Relaxed structures from a DFT study of the bcc Mo(110) / about 7 Å of melt-quenched MoO2 / bcc Mo(110) junction

They can include metastable forms and reference structures, such as a clean host or a free molecule. Learned potentials proposed many of the starting structures, and made any amorphous part.

One of the parted halves (Mo76O28, net moment 0.4 μB), relaxed in r2SCAN with the first 24 atoms held:
104
Lattice="8.9118 0 0 -4.4559 9.4524 0 0 0 40" pbc="T T F"
Mo 2.228 0 6.5
Mo 6.684 0 6.5
Mo 0 1.575 6.5
Mo 4.456 1.575 6.5
Mo 2.228 3.151 6.5
Mo 6.684 3.151 6.5
Mo 0 4.726 6.5
Mo 4.456 4.726 6.5
Mo -2.228 6.302 6.5
Mo 2.228 6.302 6.5
Mo 0 7.877 6.5
Mo 4.456 7.877 6.5
Mo 0 0 8.728
Mo 4.456 0 8.728
Mo 2.228 1.575 8.728
Mo 6.684 1.575 8.728
Mo 0 3.151 8.728
Mo 4.456 3.151 8.728
Mo -2.228 4.726 8.728
Mo 2.228 4.726 8.728
Mo 0 6.302 8.728
Mo 4.456 6.302 8.728
Mo -2.228 7.877 8.728
Mo 2.228 7.877 8.728
Mo 2.237 3.144 10.946
Mo 6.693 3.15 10.948
Mo 0.004 4.737 10.941
Mo 4.447 4.737 10.939
Mo 0.006 1.573 10.956
Mo 4.453 1.578 10.952
Mo -2.232 6.305 10.957
Mo 2.225 6.306 10.954
Mo -0.001 7.887 10.954
Mo 4.449 7.882 10.969
Mo -2.222 9.449 10.969
Mo 2.23 9.451 10.982
Mo 6.637 4.715 13.113
Mo 2.264 1.582 13.203
Mo 6.671 1.553 13.178
Mo 0.014 3.124 13.161
Mo 4.481 3.162 13.151
Mo 2.261 4.751 13.162
Mo -0.014 6.295 13.18
Mo 4.44 6.331 13.206
Mo -2.221 7.906 13.206
Mo 2.209 7.865 13.219
Mo -4.412 9.438 13.228
Mo -0.027 9.441 13.238
Mo 2.414 3.206 15.342
Mo -0.148 4.742 15.25
Mo 2.262 9.348 15.343
Mo -0.03 1.598 15.357
Mo 6.691 3.136 15.382
Mo -2.255 6.309 15.353
Mo 4.426 7.999 15.443
Mo 4.529 1.742 15.45
Mo 4.545 4.745 15.465
Mo 2.198 6.221 15.499
Mo -0.021 7.662 15.517
Mo 2.279 0.066 15.594
O 0.538 9.419 16.401
O 1.595 1.811 16.543
O 1.333 4.458 16.536
O 7.782 2.385 16.941
O 5.494 5.92 17.149
Mo -1.853 4.782 17.515
O 2.934 5.949 17.501
O 4.675 8.287 17.512
O 4.363 1.992 17.556
Mo -2.233 7.582 17.588
O 2.682 0.029 17.74
O -0.132 7.462 17.8
Mo 7.984 0.621 17.879
Mo 4.006 3.895 17.944
Mo 0.892 5.696 17.966
Mo 1.057 9.324 18.289
Mo 2.501 1.973 18.4
Mo 3.036 7.599 18.587
O 0.537 1.876 18.907
O 5.678 3.884 18.9
O -0.483 4.726 18.873
O 6.561 1.403 19.024
O 2.302 4.027 19.02
O -2.676 7.277 19.583
O 1.692 6.393 19.676
O 3.991 9.098 19.668
O 3.26 1.819 20.237
O 0.231 9.235 20.19
Mo 6.528 2.75 20.49
Mo 1.295 1.829 20.65
Mo 4.787 7.486 20.674
O 4.095 5.701 20.772
Mo 1.525 8.035 20.932
Mo 2.223 4.992 21.112
O 1.366 0.219 21.294
O -0.786 1.914 21.255
Mo 4.852 1.407 21.411
O 6.378 4.387 21.447
Mo 3.32 9.365 21.604
O 1.466 3.417 21.704
Mo 4.558 4.092 22.01
O 1.667 6.412 22.149
O 4.304 7.983 22.481
O 4.191 2.367 22.872

One of the parted halves (Mo60O4), relaxed in r2SCAN with the first 24 atoms held:
64
Lattice="8.9118 0 0 -4.4559 9.4524 0 0 0 40" pbc="T T F"
Mo 0.359 1.35 30.781
Mo 4.815 1.35 30.781
Mo 2.587 2.925 30.781
Mo 7.043 2.925 30.781
Mo 0.359 4.501 30.781
Mo 4.815 4.501 30.781
Mo -1.869 6.076 30.781
Mo 2.587 6.076 30.781
Mo 0.359 7.652 30.781
Mo 4.815 7.652 30.781
Mo -1.869 9.227 30.781
Mo 2.587 9.227 30.781
Mo 2.587 1.35 33.009
Mo 7.043 1.35 33.009
Mo 0.359 2.925 33.009
Mo 4.815 2.925 33.009
Mo -1.869 4.501 33.009
Mo 2.587 4.501 33.009
Mo 0.359 6.076 33.009
Mo 4.815 6.076 33.009
Mo -1.869 7.652 33.009
Mo 2.587 7.652 33.009
Mo -4.097 9.227 33.009
Mo 0.359 9.227 33.009
O -0.271 4.533 22.901
O -2.588 6.082 22.936
O -0.207 7.611 22.945
O 1.024 1.364 22.978
Mo 0.371 2.983 23.932
Mo -1.928 4.511 24.089
Mo 0.516 6.04 24.057
Mo -1.917 7.624 24.097
Mo 0.326 9.165 24.086
Mo -4.081 9.276 24.132
Mo 2.688 1.326 24.19
Mo 6.924 1.368 24.243
Mo 4.829 2.888 24.195
Mo 2.672 4.503 24.227
Mo 4.759 6.099 24.157
Mo 2.702 7.676 24.2
Mo -1.842 6.081 26.25
Mo 0.364 1.331 26.314
Mo 2.567 2.911 26.291
Mo 7.077 2.923 26.301
Mo 0.353 4.492 26.301
Mo 4.824 4.502 26.33
Mo 2.58 6.075 26.332
Mo 4.814 7.641 26.337
Mo 0.363 7.674 26.291
Mo -1.851 9.231 26.306
Mo 2.583 9.227 26.296
Mo 4.826 1.373 26.368
Mo 4.809 2.923 28.549
Mo 0.355 6.068 28.544
Mo 4.829 6.08 28.541
Mo -4.108 9.228 28.55
Mo 2.575 1.345 28.55
Mo 7.049 1.361 28.554
Mo 0.365 2.928 28.554
Mo -1.87 4.505 28.557
Mo 2.586 4.497 28.558
Mo -1.861 7.652 28.558
Mo 2.579 7.654 28.558
Mo 0.366 9.225 28.557
